Relaxed point defects in Ag2CdGeTe2S2 (C2)

Each is one defect in a periodic cell, named by the atoms that it adds and removes. Nearby atoms may have rearranged, and its site needn't be the most stable one. Unless it was free, the lattice is the bulk crystal's, which may come from another functional.

One interstitial Cd atom (Ag12Cd7Ge6S12Te12, charge +2), relaxed in r2SCAN:
49
Lattice="-4.3142 8.94 -5.3735 4.3142 8.94 5.3735 4.8233 0 -10.8644" pbc="T T T"
S 0.943 7.447 -14.195
Ag 2.334 6.106 -12.469
Ag 2.311 12.002 -12.5
Te 0.271 10.26 -11.61
Te 2.679 7.273 -10.01
Te 2.602 13.138 -9.993
Ag 0.726 9.098 -9.152
S -1.219 7.471 -8.865
S 5.419 4.518 -8.792
S 5.399 10.43 -8.83
Ge 3.621 5.725 -8.145
Ge 3.623 11.623 -8.128
Ge 3.488 17.64 -7.969
S 1.865 4.504 -7.446
S 1.824 10.488 -7.384
Ag -0.133 6.041 -7.109
Ag 0.076 12.301 -7.089
Ag 6.55 9.02 -7.05
Te -2.067 10.349 -6.337
Te 4.604 13.254 -6.345
Te 4.57 7.223 -6.238
Cd 2.415 2.972 -5.437
Cd 2.414 8.878 -5.438
Cd 2.416 14.813 -5.437
Te 0.26 7.222 -4.632
Te 6.898 10.355 -4.53
Te 0.229 13.258 -4.523
Ag 4.964 6.039 -3.764
Ag -1.721 9.009 -3.81
Ag 4.75 12.302 -3.775
S 3.005 10.486 -3.488
S 2.967 4.501 -3.425
Ge 1.342 17.638 -2.899
Ge 1.212 5.723 -2.727
Ge 1.206 11.621 -2.744
S -0.588 4.518 -2.081
S 6.048 7.472 -2.007
S -0.571 10.432 -2.04
Ag 4.103 9.101 -1.718
Te 2.152 7.273 -0.862
Te 2.236 13.133 -0.877
Cd 0.002 0.024 -0.002
Cd 0.006 3.198 -0.005
Cd 0.004 8.915 -0.004
Cd 0.007 14.552 -0.001
Te 4.558 10.257 0.741
Ag 2.497 6.109 1.602
Ag 2.518 11.997 1.632
S 3.887 7.447 3.326

One interstitial Cd atom (Ag12Cd7Ge6S12Te12, charge +1, atomic moments summing to 0.7 μB), relaxed in r2SCAN:
49
Lattice="-4.3142 8.94 -5.3735 4.3142 8.94 5.3735 4.8233 0 -10.8644" pbc="T T T"
S 1.031 7.361 -14.209
Ag 2.209 11.859 -12.563
Ag 2.409 6.159 -12.451
Te 0.233 10.174 -11.584
Cd 4.775 8.901 -10.885
Cd 4.792 0.048 -10.742
Te 2.653 13.113 -10.085
Te 2.658 7.268 -9.962
Ag 0.727 9.133 -9.085
S 5.35 10.438 -8.877
S 5.465 4.554 -8.808
S -1.221 7.469 -8.842
Ge 3.652 5.717 -8.12
Ge 3.622 11.678 -8.14
Ge 3.37 17.593 -8.061
S 1.906 4.469 -7.432
S 1.833 10.551 -7.36
Ag -0.154 5.95 -7.15
Ag 6.52 8.997 -7.128
Ag 0.051 12.341 -7.058
Te 4.545 13.357 -6.367
Te -2.061 10.33 -6.315
Te 4.605 7.202 -6.196
Cd 2.48 8.923 -5.456
Cd 2.446 2.913 -5.425
Cd 2.341 14.807 -5.391
Te 6.884 10.579 -4.839
Te 0.323 7.242 -4.717
Te 0.183 13.264 -4.474
Ag -1.708 8.914 -3.788
Ag 4.749 12.368 -3.803
Ag 5.037 5.925 -3.728
S 3.025 10.515 -3.486
S 2.96 4.489 -3.433
Ge 1.238 5.773 -2.777
Ge 1.348 17.634 -2.834
Ge 1.194 11.612 -2.743
S -0.553 4.571 -2.138
S -0.581 10.396 -2.064
S 5.927 7.395 -1.938
Ag 4.096 9.122 -1.72
Te 2.123 7.297 -0.861
Te 2.253 13.057 -0.853
Cd -0.01 3.271 -0.047
Cd 0.113 14.575 0.088
Te 4.559 10.232 0.769
Ag 2.491 6.244 1.665
Ag 2.531 11.929 1.708
S 3.931 7.447 3.396

One interstitial Ge atom (Ag12Cd6Ge7S12Te12, charge +4), loosely relaxed in r2SCAN:
49
Lattice="-4.3142 8.94 -5.3735 4.3142 8.94 5.3735 4.8233 0 -10.8644" pbc="T T T"
S 0.892 7.57 -14.368
Ag 2.291 6.232 -12.58
Ag 2.261 11.892 -12.556
Te 0.295 10.202 -11.528
Te 2.668 7.271 -10.027
Te 2.531 13.096 -10.023
Ag 0.766 9.036 -8.998
S 5.332 10.484 -8.869
S -1.215 7.471 -8.806
S 5.482 4.598 -8.738
Ge 3.651 5.77 -8.137
Ge 3.573 11.67 -8.111
Ge 3.447 17.701 -7.926
S 1.95 4.416 -7.512
Ag 6.36 8.868 -7.288
S 1.767 10.564 -7.326
Ag -0.063 5.881 -7.183
Ag -0.041 12.302 -6.998
Te 4.61 13.349 -6.398
Te 4.535 7.187 -6.139
Te -2.253 10.305 -6.132
Cd 2.411 2.951 -5.435
Cd 2.416 8.929 -5.436
Cd 2.415 14.853 -5.436
Te 0.299 7.186 -4.732
Te 7.086 10.306 -4.736
Te 0.221 13.347 -4.472
Ag 4.873 12.304 -3.873
Ag 4.893 5.88 -3.686
Ag -1.528 8.865 -3.58
S 3.066 10.565 -3.546
S 2.882 4.415 -3.359
Ge 1.386 17.7 -2.942
Ge 1.26 11.67 -2.757
Ge 1.181 5.769 -2.733
S -0.652 4.599 -2.135
S 6.046 7.473 -2.065
S -0.503 10.487 -2.002
Ag 4.065 9.038 -1.869
Te 2.164 7.27 -0.842
Te 2.294 13.101 -0.846
Cd 0.004 3.48 -0.004
Cd 0.003 8.91 -0.005
Cd 0.002 14.353 -0.005
Ge 0.004 17.83 -0.003
Te 4.532 10.201 0.662
Ag 2.54 6.229 1.712
Ag 2.565 11.891 1.686
S 3.938 7.571 3.498

One interstitial Ge atom (Ag12Cd6Ge7S12Te12, charge +2), loosely relaxed in r2SCAN:
49
Lattice="-4.3142 8.94 -5.3735 4.3142 8.94 5.3735 4.8233 0 -10.8644" pbc="T T T"
S 1.031 7.424 -14.183
Ag 2.344 6.172 -12.462
Ag 2.134 12.089 -12.516
Te 0.227 10.221 -11.653
Cd 4.761 8.809 -10.866
Cd 4.739 14.917 -10.856
Te 2.592 7.256 -9.957
Te 2.604 13.229 -10.049
Ag 0.618 9.104 -9.143
S 5.361 10.48 -8.955
S 5.405 4.552 -8.914
S -1.32 7.481 -8.753
Ge 3.567 11.63 -8.248
Ge 3.616 17.654 -8.169
Ge 3.653 5.741 -8.139
Ag 6.532 8.873 -7.474
S 1.877 4.506 -7.42
S 1.801 10.512 -7.438
Ag -0.295 5.926 -6.994
Ag -0.185 12.069 -7.018
Te 4.543 13.239 -6.39
Te 4.573 7.277 -6.27
Te -2.138 10.219 -6.219
Cd 2.502 15.198 -5.585
Cd 2.382 8.906 -5.514
Cd 2.421 2.927 -5.396
Te 7.1 10.008 -4.887
Te 0.272 7.237 -4.637
Te 0.366 13.212 -4.539
Ag 5.838 12.173 -4.117
Ag 4.933 6.068 -3.819
Ag -1.807 8.909 -3.811
Ge 3.294 12.997 -3.669
S 2.984 4.5 -3.418
S 2.827 10.567 -3.416
Ge 1.21 5.701 -2.747
Ge 1.199 17.643 -2.722
Ge 0.911 11.553 -2.567
S 6.062 7.597 -2.17
S -0.576 4.551 -1.983
S -0.829 10.346 -1.982
Ag 4.077 9.173 -1.728
Te 2.149 7.298 -0.912
Te 1.995 13.058 -0.711
Cd 0.029 2.954 -0.026
Te 4.572 10.233 0.778
Ag 2.596 6.081 1.525
Ag 2.612 11.939 1.812
S 3.777 7.439 3.306

One interstitial Ge atom (Ag12Cd6Ge7S12Te12, charge +3, atomic moments summing to 0.7 μB), loosely relaxed in r2SCAN:
49
Lattice="-4.3142 8.94 -5.3735 4.3142 8.94 5.3735 4.8233 0 -10.8644" pbc="T T T"
S 0.926 7.501 -14.288
Ag 2.253 11.921 -12.557
Ag 2.318 6.218 -12.504
Te 0.279 10.209 -11.564
Te 2.667 7.299 -9.991
Te 2.589 13.097 -10.031
Ag 0.72 9.089 -9.045
S 5.459 4.576 -8.779
S -1.22 7.459 -8.819
S 5.372 10.452 -8.838
Ge 3.643 5.749 -8.14
Ge 3.602 11.645 -8.117
Ge 3.467 17.67 -7.961
S 1.92 4.46 -7.467
S 1.793 10.543 -7.337
Ag 6.467 8.949 -7.152
Ag -0.122 5.911 -7.141
Ag -0.012 12.307 -7.03
Te 4.615 13.315 -6.386
Te 4.56 7.201 -6.176
Te -2.156 10.352 -6.231
Cd 2.415 2.934 -5.436
Cd 2.417 8.902 -5.436
Cd 2.415 14.84 -5.436
Te 0.273 7.202 -4.692
Te 6.985 10.354 -4.636
Te 0.218 13.315 -4.486
Ag 4.843 12.311 -3.84
Ag 4.951 5.909 -3.727
Ag -1.638 8.947 -3.715
S 3.04 10.543 -3.533
S 2.91 4.457 -3.402
Ge 1.363 17.671 -2.91
Ge 1.23 11.644 -2.755
Ge 1.188 5.748 -2.729
S -0.631 4.579 -2.091
S 6.049 7.459 -2.05
S -0.541 10.453 -2.033
Ag 4.111 9.091 -1.822
Te 2.167 7.296 -0.878
Te 2.244 13.094 -0.84
Cd 0.002 3.312 -0.004
Cd 0.005 8.919 -0.004
Cd 0.003 14.459 -0.006
Ge 0.002 17.825 -0.003
Te 4.55 10.211 0.695
Ag 2.513 6.211 1.635
Ag 2.575 11.922 1.69
S 3.903 7.502 3.417

One interstitial Ge atom (Ag12Cd6Ge7S12Te12, charge +1, atomic moments summing to 0.7 μB), loosely relaxed in r2SCAN:
49
Lattice="-4.3142 8.94 -5.3735 4.3142 8.94 5.3735 4.8233 0 -10.8644" pbc="T T T"
S 1.017 7.409 -14.188
Ag 2.097 12.049 -12.499
Ag 2.29 6.125 -12.448
Te 0.188 10.198 -11.638
Cd 4.78 14.886 -10.869
Cd 4.75 8.788 -10.818
Te 2.614 13.233 -10.065
Te 2.602 7.217 -9.942
Ag 0.642 9.074 -9.131
S 5.377 10.497 -8.956
S 5.451 4.566 -8.897
S -1.311 7.483 -8.753
Ge 3.583 11.655 -8.25
Ge 3.623 17.682 -8.211
Ge 3.676 5.73 -8.12
Ag 6.549 8.888 -7.473
S 1.826 10.505 -7.458
S 1.915 4.491 -7.414
Ag -0.268 5.893 -6.999
Ag -0.148 12.083 -7.026
Te 4.487 13.242 -6.373
Te 4.599 7.282 -6.267
Te -2.107 10.241 -6.207
Cd 2.414 15.24 -5.615
Cd 2.443 8.959 -5.484
Cd 2.399 2.932 -5.39
Te 7.153 10.074 -4.925
Te 0.314 7.253 -4.666
Te 0.45 13.327 -4.641
Ag 5.745 12.131 -4.091
Ag 4.939 6.049 -3.813
Ag -1.801 8.86 -3.83
Ge 3.191 12.967 -3.63
S 2.975 4.506 -3.416
S 2.858 10.554 -3.409
Ge 1.219 5.735 -2.749
Ge 1.228 17.648 -2.702
Ge 0.758 11.453 -2.605
S 6.06 7.65 -2.233
S -0.564 4.58 -1.986
S -0.985 10.2 -1.889
Ag 4.092 9.192 -1.712
Te 2.146 7.319 -0.901
Te 1.98 13.029 -0.752
Cd 0.083 3.006 -0.031
Te 4.557 10.23 0.808
Ag 2.647 6.089 1.532
Ag 2.614 11.991 1.787
S 3.795 7.455 3.326

S in place of one Ag atom (Ag11Cd6Ge6S13Te12, charge +1), loosely relaxed in r2SCAN:
48
Lattice="-4.3142 8.94 -5.3735 4.3142 8.94 5.3735 4.8233 0 -10.8644" pbc="T T T"
S 0.919 7.485 -14.386
Ag 2.256 6.139 -12.545
Ag 2.453 11.997 -12.541
Te 0.283 10.254 -11.692
Cd 4.707 3.091 -10.843
Te 2.723 7.289 -10.042
Te 2.651 13.185 -10.023
Ag 0.676 9.084 -9.22
S 5.422 10.484 -8.889
S 5.416 4.483 -8.816
S -1.278 7.49 -8.759
Ge 3.652 5.725 -8.152
Ge 3.638 11.645 -8.158
S 1.855 4.573 -7.434
S 1.892 10.414 -7.423
Ag 6.467 9.032 -7.138
Ag -0.03 6.245 -6.914
Ag -0.047 11.978 -6.938
Te 4.578 13.307 -6.356
Te 4.617 7.174 -6.217
Te -2.289 10.176 -6.11
Cd 2.459 2.975 -5.483
Cd 2.502 8.879 -5.387
Cd 2.416 14.906 -5.421
Te 6.923 10.276 -4.703
Te 0.323 13.236 -4.524
Te 0.338 7.342 -4.446
S -2.599 9.016 -3.866
Ag 5.044 12.194 -3.862
Ag 4.91 5.943 -3.716
S 3.131 10.54 -3.467
S 2.991 4.32 -3.301
Ge 7.755 8.784 -2.758
Ge 1.204 17.559 -2.78
Ge 1.275 5.687 -2.708
Ge 1.338 11.66 -2.701
S 6.069 7.498 -2.06
S -0.426 10.448 -2.12
S -0.567 4.561 -2.029
Ag 4.072 9.085 -1.665
Te 2.311 13.244 -0.858
Te 2.202 7.19 -0.785
Cd -0.034 14.619 -0.297
Cd 0.051 8.941 -0.084
Te 4.612 10.274 0.809
Ag 2.565 12.062 1.64
Ag 2.583 6.033 1.7
S 3.72 7.529 3.387

S in place of one Ge atom (Ag12Cd6Ge5S13Te12, charge +2), relaxed in r2SCAN:
48
Lattice="-4.3142 8.94 -5.3735 4.3142 8.94 5.3735 4.8233 0 -10.8644" pbc="T T T"
S 1.023 7.452 -14.503
Ag 2.256 6.222 -12.696
Ag 2.436 12.18 -12.481
Te 0.555 10.021 -11.719
Cd 4.656 14.806 -11.053
Cd 4.544 2.876 -11.006
Cd 4.665 9.079 -11.006
Te 2.097 7.952 -10.549
Te 2.542 13.246 -9.954
S 5.376 10.554 -8.982
S 5.184 4.317 -8.772
Ag 0.322 9.404 -8.748
S -1.264 7.482 -8.636
Ge 3.614 17.466 -8.223
S 3.615 5.471 -8.07
Ge 3.649 11.733 -8.139
S 2.14 4.22 -7.344
Ag 6.768 9.327 -7.328
S 1.944 10.541 -7.276
Ag 0.001 5.676 -7.079
Ag -0.228 11.873 -7.029
Te 4.711 13.252 -6.285
Te 4.932 7.551 -6.157
Te -2.332 10.259 -6.169
Cd 2.604 8.95 -5.318
Cd 2.567 14.873 -5.319
Cd 2.65 2.851 -5.05
Te 0.449 7.19 -4.731
Te 0.341 13.256 -4.651
Te 6.693 10.056 -4.63
Ag -1.608 8.843 -3.876
Ag 4.929 6.317 -3.747
Ag 4.897 12.2 -3.725
S 3.082 4.627 -3.275
S 3.04 10.502 -3.311
Ge 1.228 11.707 -2.757
Ge 1.191 5.748 -2.685
Ge 1.195 17.577 -2.703
S -0.592 10.516 -2.215
S -0.652 4.586 -2.05
S 6.201 7.467 -1.906
Ag 4.009 8.834 -1.625
Te 2.091 13.22 -0.823
Te 1.931 7.239 -0.681
Te 4.716 10.203 0.726
Ag 2.703 11.936 1.603
Ag 2.47 5.743 1.652
S 3.659 7.49 3.222

S in place of one Ge atom (Ag12Cd6Ge5S13Te12, charge +1, atomic moments summing to 0.7 μB), loosely relaxed in r2SCAN:
48
Lattice="-4.3142 8.94 -5.3735 4.3142 8.94 5.3735 4.8233 0 -10.8644" pbc="T T T"
S 1.053 7.439 -14.479
Ag 2.267 6.205 -12.654
Ag 2.397 12.151 -12.439
Te 0.565 9.992 -11.67
Cd 4.697 2.928 -10.979
Cd 4.684 9.106 -10.974
Cd 4.655 14.821 -11.043
Te 2.132 7.931 -10.508
Te 2.547 13.267 -9.936
S 5.403 10.517 -8.917
S 5.257 4.299 -8.801
S -1.284 7.454 -8.663
Ag 0.333 9.36 -8.722
Ge 3.659 17.531 -8.254
S 3.581 5.354 -8.131
Ge 3.666 11.731 -8.145
S 2.066 4.148 -7.388
S 1.948 10.555 -7.284
Ag -0.022 5.677 -7.083
Ag 6.682 9.279 -7.121
Ag -0.19 11.914 -7.056
Te 4.7 13.248 -6.274
Te 4.77 7.447 -6.236
Te -2.25 10.239 -6.214
Cd 2.591 8.902 -5.357
Cd 2.558 14.896 -5.385
Cd 2.581 2.908 -5.108
Te 0.397 7.184 -4.724
Te 0.331 13.276 -4.657
Te 6.905 10.267 -4.557
Ag -1.631 8.868 -3.867
Ag 4.934 6.369 -3.773
Ag 4.818 12.124 -3.763
S 3.072 4.636 -3.296
S 2.99 10.458 -3.337
Ge 1.214 11.706 -2.772
Ge 1.187 5.752 -2.699
Ge 1.19 17.572 -2.705
S -0.602 10.523 -2.201
S -0.632 4.574 -2.048
S 6.229 7.522 -1.958
Ag 4.022 8.843 -1.639
Te 2.076 13.205 -0.824
Te 1.932 7.253 -0.7
Te 4.697 10.191 0.729
Ag 2.687 11.938 1.614
Ag 2.486 5.818 1.666
S 3.647 7.513 3.254

Te in place of one Ag atom (Ag11Cd6Ge6S12Te13, charge +3), relaxed in r2SCAN:
48
Lattice="-4.3142 8.94 -5.3735 4.3142 8.94 5.3735 4.8233 0 -10.8644" pbc="T T T"
Ag 2.154 6.205 -12.478
Ag 2.292 11.988 -12.547
Te 0.348 10.098 -11.783
Te 2.6 13.191 -10.072
Te 2.674 7.311 -10.014
Ag 0.688 9.119 -9.177
S 5.165 16.116 -9.037
S 5.402 4.542 -8.838
S -1.302 7.575 -8.833
S 5.435 10.525 -8.835
Ge 3.638 11.72 -8.195
Ge 3.525 17.542 -8.237
Ge 3.631 5.738 -8.133
S 1.83 10.558 -7.473
S 1.837 4.575 -7.376
Ag -0.175 6.081 -7.187
Ag 6.463 9.024 -7.098
Ag -0.158 12.155 -7.104
Te 4.591 13.241 -6.259
Te 4.504 7.256 -6.197
Te -2.098 10.242 -6.179
Cd 2.486 2.897 -5.522
Cd 2.453 9.059 -5.491
Cd 2.424 14.91 -5.438
Te 7.006 10.244 -4.686
Te 0.188 7.278 -4.599
Te 0.271 13.257 -4.581
Ag 5.107 12.102 -3.778
Ag 4.895 5.969 -3.737
S 2.856 4.495 -3.456
S 3.111 10.513 -3.483
Te -1.879 8.744 -3.148
Ge 1.378 11.739 -2.796
Ge 1.214 17.659 -2.721
Ge 1.137 5.687 -2.613
S 6.087 7.465 -2.083
S -0.66 4.541 -1.946
S -0.367 10.552 -1.907
Ag 4.163 9.096 -1.699
Te 2.202 7.251 -0.846
Te 2.24 13.2 -0.842
Cd -0.107 14.653 -0.371
Cd 0.037 2.974 0.025
Cd 0.114 8.89 0.124
Te 4.624 10.276 0.77
Ag 2.555 6.097 1.649
Ag 2.622 12.014 1.678
S 3.711 7.57 3.332

Te in place of one Ag atom (Ag11Cd6Ge6S12Te13, charge +1), relaxed in r2SCAN:
48
Lattice="-4.3142 8.94 -5.3735 4.3142 8.94 5.3735 4.8233 0 -10.8644" pbc="T T T"
S 0.999 7.387 -14.345
Ag 2.19 5.949 -12.574
Ag 2.181 11.811 -12.421
Te 0.205 10.086 -11.622
Cd 5.019 8.769 -10.587
Te 2.751 7.172 -10.083
Te 2.699 13.229 -10.09
Ag 0.773 8.865 -9.096
S -1.379 7.506 -8.955
S 5.376 4.435 -8.782
S 5.436 10.525 -8.78
Ge 3.597 11.689 -8.176
Ge 3.586 17.577 -8.246
Ge 3.626 5.715 -8.132
S 1.756 10.551 -7.513
S 1.785 4.634 -7.378
Ag -0.144 6.293 -7.127
Ag 6.527 9.011 -7.065
Ag -0.472 11.903 -7.104
Te 4.519 13.196 -6.267
Te 4.467 7.305 -6.248
Te -2.203 9.965 -6.225
Cd 2.37 14.874 -5.55
Cd 2.426 2.986 -5.498
Cd 2.345 9.052 -5.509
Te 7.019 10.281 -4.671
Te 0.238 13.194 -4.692
Te 0.111 7.42 -4.478
Ag 4.971 6.008 -3.857
Ag 5.098 12.091 -3.757
S 2.91 4.552 -3.474
S 3.065 10.542 -3.5
Ge 1.165 17.669 -2.884
Te -1.645 9.148 -2.827
Ge 1.417 11.881 -2.803
Ge 1.159 5.724 -2.675
S 6.111 7.491 -2.158
S -0.565 4.477 -1.989
Ag 4.146 9.074 -1.788
S -0.141 10.717 -1.602
Te 2.247 7.221 -0.859
Te 2.259 13.369 -0.85
Cd -0.043 14.917 -0.234
Cd 0.13 2.896 -0.021
Te 4.558 10.296 0.641
Ag 2.511 5.949 1.616
Ag 2.585 12.056 1.594
S 3.676 7.532 3.184

Te in place of one Ag atom (Ag11Cd6Ge6S12Te13, charge +2, atomic moments summing to 0.7 μB), loosely relaxed in r2SCAN:
48
Lattice="-4.3142 8.94 -5.3735 4.3142 8.94 5.3735 4.8233 0 -10.8644" pbc="T T T"
Ag 2.278 11.992 -12.539
Ag 2.261 6.141 -12.447
Te 0.325 10.109 -11.766
Cd 4.949 8.858 -10.684
Te 2.621 13.189 -10.067
Te 2.688 7.291 -9.975
Ag 0.672 9.106 -9.174
S 5.209 16.162 -8.99
S -1.321 7.545 -8.873
S 5.391 4.521 -8.848
S 5.444 10.531 -8.812
Ge 3.637 11.715 -8.17
Ge 3.546 17.537 -8.245
Ge 3.624 5.72 -8.125
S 1.816 10.559 -7.476
S 1.817 4.578 -7.369
Ag -0.182 6.115 -7.168
Ag 6.467 9.033 -7.071
Ag -0.241 12.088 -7.102
Te 4.584 13.237 -6.265
Te 4.499 7.254 -6.209
Te -2.128 10.157 -6.236
Cd 2.48 2.91 -5.509
Cd 2.424 9.045 -5.507
Cd 2.42 14.89 -5.474
Te 7.008 10.258 -4.667
Te 0.145 7.333 -4.563
Te 0.26 13.24 -4.611
Ag 4.943 5.994 -3.757
Ag 5.087 12.105 -3.78
S 2.88 4.524 -3.478
S 3.083 10.514 -3.498
Te -1.783 8.784 -3.014
Ge 1.367 11.759 -2.802
Ge 1.196 17.653 -2.79
Ge 1.145 5.696 -2.651
S 6.086 7.487 -2.086
S -0.614 4.503 -1.962
S -0.338 10.589 -1.82
Ag 4.135 9.089 -1.736
Te 2.188 7.252 -0.868
Te 2.219 13.246 -0.853
Cd -0.1 14.76 -0.312
Cd 0.077 2.919 0.007
Te 4.608 10.275 0.715
Ag 2.544 6.073 1.622
Ag 2.628 12.029 1.641
S 3.69 7.57 3.282

Te in place of one Cd atom (Ag12Cd5Ge6S12Te13, charge +2), loosely relaxed in r2SCAN:
48
Lattice="-4.3142 8.94 -5.3735 4.3142 8.94 5.3735 4.8233 0 -10.8644" pbc="T T T"
S 1.13 7.486 -14.251
Ag 2.266 6.073 -12.495
Ag 2.373 11.966 -12.425
Te 0.273 10.246 -11.632
Te 2.676 7.253 -10.016
Te 2.674 13.235 -10.006
Ag 0.661 9.052 -9.16
S -1.339 7.507 -8.781
S 5.347 10.447 -8.843
S 5.432 4.559 -8.629
Ge 3.577 5.771 -8.084
Ge 3.593 11.677 -8.142
Ge 3.705 17.572 -8.066
S 1.846 4.506 -7.427
S 1.794 10.501 -7.439
Ag -0.16 6.04 -7.09
Ag 6.53 9.036 -7.134
Ag -0.181 12.061 -7.033
Te 4.577 13.231 -6.284
Te 4.539 7.292 -6.207
Te -2.204 10.192 -6.228
Cd 2.417 2.944 -5.436
Cd 2.413 9.01 -5.436
Cd 2.413 14.884 -5.44
Te 0.288 7.29 -4.655
Te 7.046 10.207 -4.646
Te 0.255 13.233 -4.576
Ag 4.989 6.031 -3.776
Ag 5.011 12.062 -3.825
Ag -1.703 9.037 -3.728
S 2.983 4.5 -3.437
S 3.036 10.502 -3.432
Ge 1.256 5.769 -2.78
Ge 1.127 17.565 -2.807
Ge 1.239 11.678 -2.722
S -0.604 4.562 -2.227
S 6.17 7.514 -2.095
S -0.513 10.445 -2.022
Ag 4.175 9.066 -1.709
Te 2.163 13.235 -0.859
Te 2.166 7.252 -0.85
Te 0.011 3.013 -0.007
Cd 0.008 8.892 0
Cd 0.005 14.851 -0.004
Te 4.559 10.249 0.768
Ag 2.555 6.071 1.63
Ag 2.463 11.968 1.566
S 3.698 7.486 3.382

Te in place of one Cd atom (Ag12Cd5Ge6S12Te13, charge +1, atomic moments summing to 0.7 μB), loosely relaxed in r2SCAN:
48
Lattice="-4.3142 8.94 -5.3735 4.3142 8.94 5.3735 4.8233 0 -10.8644" pbc="T T T"
S 1.162 7.503 -14.148
Ag 2.377 12.179 -12.514
Ag 2.304 6.067 -12.418
Te 0.358 10.313 -11.626
Te 4.147 2.556 -11.393
Cd 4.78 8.914 -10.877
Cd 4.857 14.943 -10.807
Te 2.685 7.249 -9.962
Te 2.66 13.336 -10.002
Ag 0.75 9.11 -9.167
S 5.323 10.518 -8.899
S 5.323 4.497 -8.772
S -1.226 7.532 -8.716
Ge 3.641 5.72 -8.057
Ge 3.594 11.774 -8.143
Ge 3.701 17.529 -7.918
Ag 6.588 8.88 -7.464
S 1.841 4.487 -7.431
S 1.767 10.635 -7.439
Ag -0.166 5.987 -7
Ag -0.356 12.073 -7.023
Te 4.528 7.348 -6.231
Te -2.525 10.302 -6.188
Te 4.666 13.17 -6.205
Cd 2.474 9.148 -5.471
Cd 2.497 3.006 -5.427
Cd 2.519 14.778 -5.25
Te 0.353 7.476 -4.725
Te 6.821 9.681 -4.572
Te 0.272 13.21 -4.567
Ag 5.255 11.861 -3.8
Ag 5.018 6.234 -3.735
Ag -1.704 9.098 -3.745
S 3.032 4.629 -3.46
S 3.032 10.551 -3.373
Ge 1.275 5.907 -2.856
Ge 1.201 17.56 -2.822
Ge 1.224 11.706 -2.664
S -0.529 4.736 -2.318
S -0.574 10.515 -1.988
S 6.239 7.393 -1.85
Ag 4.205 8.981 -1.774
Te 2.162 7.293 -0.829
Te 2.148 13.208 -0.745
Te 4.663 10.219 0.695
Ag 2.44 5.945 1.615
Ag 2.62 11.866 1.7
S 3.784 7.398 3.276

Te in place of one Ge atom (Ag12Cd6Ge5S12Te13, charge +2), relaxed in r2SCAN:
48
Lattice="-4.3142 8.94 -5.3735 4.3142 8.94 5.3735 4.8233 0 -10.8644" pbc="T T T"
S 1.054 7.453 -14.307
Ag 2.334 6.185 -12.532
Ag 2.363 12.117 -12.472
Te 0.325 10.223 -11.729
Cd 4.712 14.828 -10.892
Te 2.396 7.528 -10.127
Te 2.578 13.203 -9.961
Ag 0.493 9.318 -9.12
S 5.59 4.429 -8.942
S 5.372 10.461 -8.916
S -1.3 7.519 -8.797
Te 3.615 5.702 -8.161
Ge 3.616 17.541 -8.151
Ge 3.622 11.652 -8.148
S 1.874 10.459 -7.376
S 1.646 4.439 -7.35
Ag 6.737 9.298 -7.169
Ag -0.203 11.932 -7.119
Ag -0.365 6.021 -7.017
Te 4.663 13.208 -6.337
Te 4.825 7.494 -6.19
Te -2.172 10.183 -6.198
Cd 2.527 14.834 -5.41
Cd 2.417 2.885 -5.349
Cd 2.472 8.954 -5.345
Te 0.361 13.166 -4.66
Te 0.346 7.235 -4.626
Te 6.911 10.225 -4.569
Ag 4.902 6.173 -3.768
Ag 4.878 12.122 -3.822
Ag -1.714 8.901 -3.747
S 3.013 4.523 -3.417
S 3.021 10.473 -3.346
Ge 1.205 5.691 -2.713
Ge 1.209 11.652 -2.719
Ge 1.204 17.603 -2.716
S -0.604 10.475 -2.094
S -0.605 4.529 -2.006
S 6.176 7.453 -1.997
Ag 4.121 8.9 -1.687
Te 2.061 7.239 -0.804
Te 2.056 13.162 -0.774
Cd -0.01 2.882 -0.08
Cd -0.061 8.967 -0.086
Te 4.58 10.182 0.765
Ag 2.775 6.016 1.579
Ag 2.625 11.942 1.691
S 3.712 7.512 3.362

Ag in place of one S atom (Ag13Cd6Ge6S11Te12, charge +1), loosely relaxed in r2SCAN:
48
Lattice="-4.3142 8.94 -5.3735 4.3142 8.94 5.3735 4.8233 0 -10.8644" pbc="T T T"
S 1.05 7.514 -14.209
Ag 2.126 6.21 -12.338
Ag 2.649 11.61 -11.935
Te 0.17 10.463 -11.797
Cd 4.822 14.894 -10.855
Cd 4.7 8.94 -10.747
Ag 5.101 5.37 -10.329
Te 2.533 7.38 -9.888
Te 2.648 13.329 -9.897
Ag 0.549 9.336 -9.313
S -1.312 7.585 -8.886
S 5.409 10.542 -8.848
Ge 3.695 5.518 -8.254
Ge 3.593 17.656 -8.156
Ge 3.63 11.706 -8.088
S 1.749 4.611 -7.449
S 1.877 10.45 -7.443
Ag -0.23 6.163 -7.163
Ag 6.505 9.013 -7.169
Ag -0.133 11.957 -7.201
Te 4.555 7.183 -6.365
Te -2.137 10.229 -6.245
Te 4.608 13.195 -6.195
Cd 2.3 3.088 -5.474
Cd 2.486 8.879 -5.45
Cd 2.427 14.844 -5.416
Te 6.852 10.193 -4.658
Te 0.272 7.258 -4.64
Te 0.323 13.056 -4.63
Ag 4.919 6.257 -3.813
Ag -1.78 8.981 -3.809
Ag 4.944 12.033 -3.687
S 3.013 4.557 -3.429
S 3.031 10.39 -3.372
Ge 1.239 5.75 -2.774
Ge 1.211 17.648 -2.756
Ge 1.283 11.621 -2.671
S -0.436 10.286 -2.086
S 6.152 7.512 -2.014
S -0.578 4.643 -1.928
Ag 4.19 9.067 -1.587
Te 2.089 7.23 -0.754
Te 2.166 13.25 -0.831
Cd -0.196 2.596 -0.346
Te 4.533 10.323 0.832
Ag 2.937 6.042 1.577
Ag 2.545 12.136 1.709
S 3.748 7.531 3.379
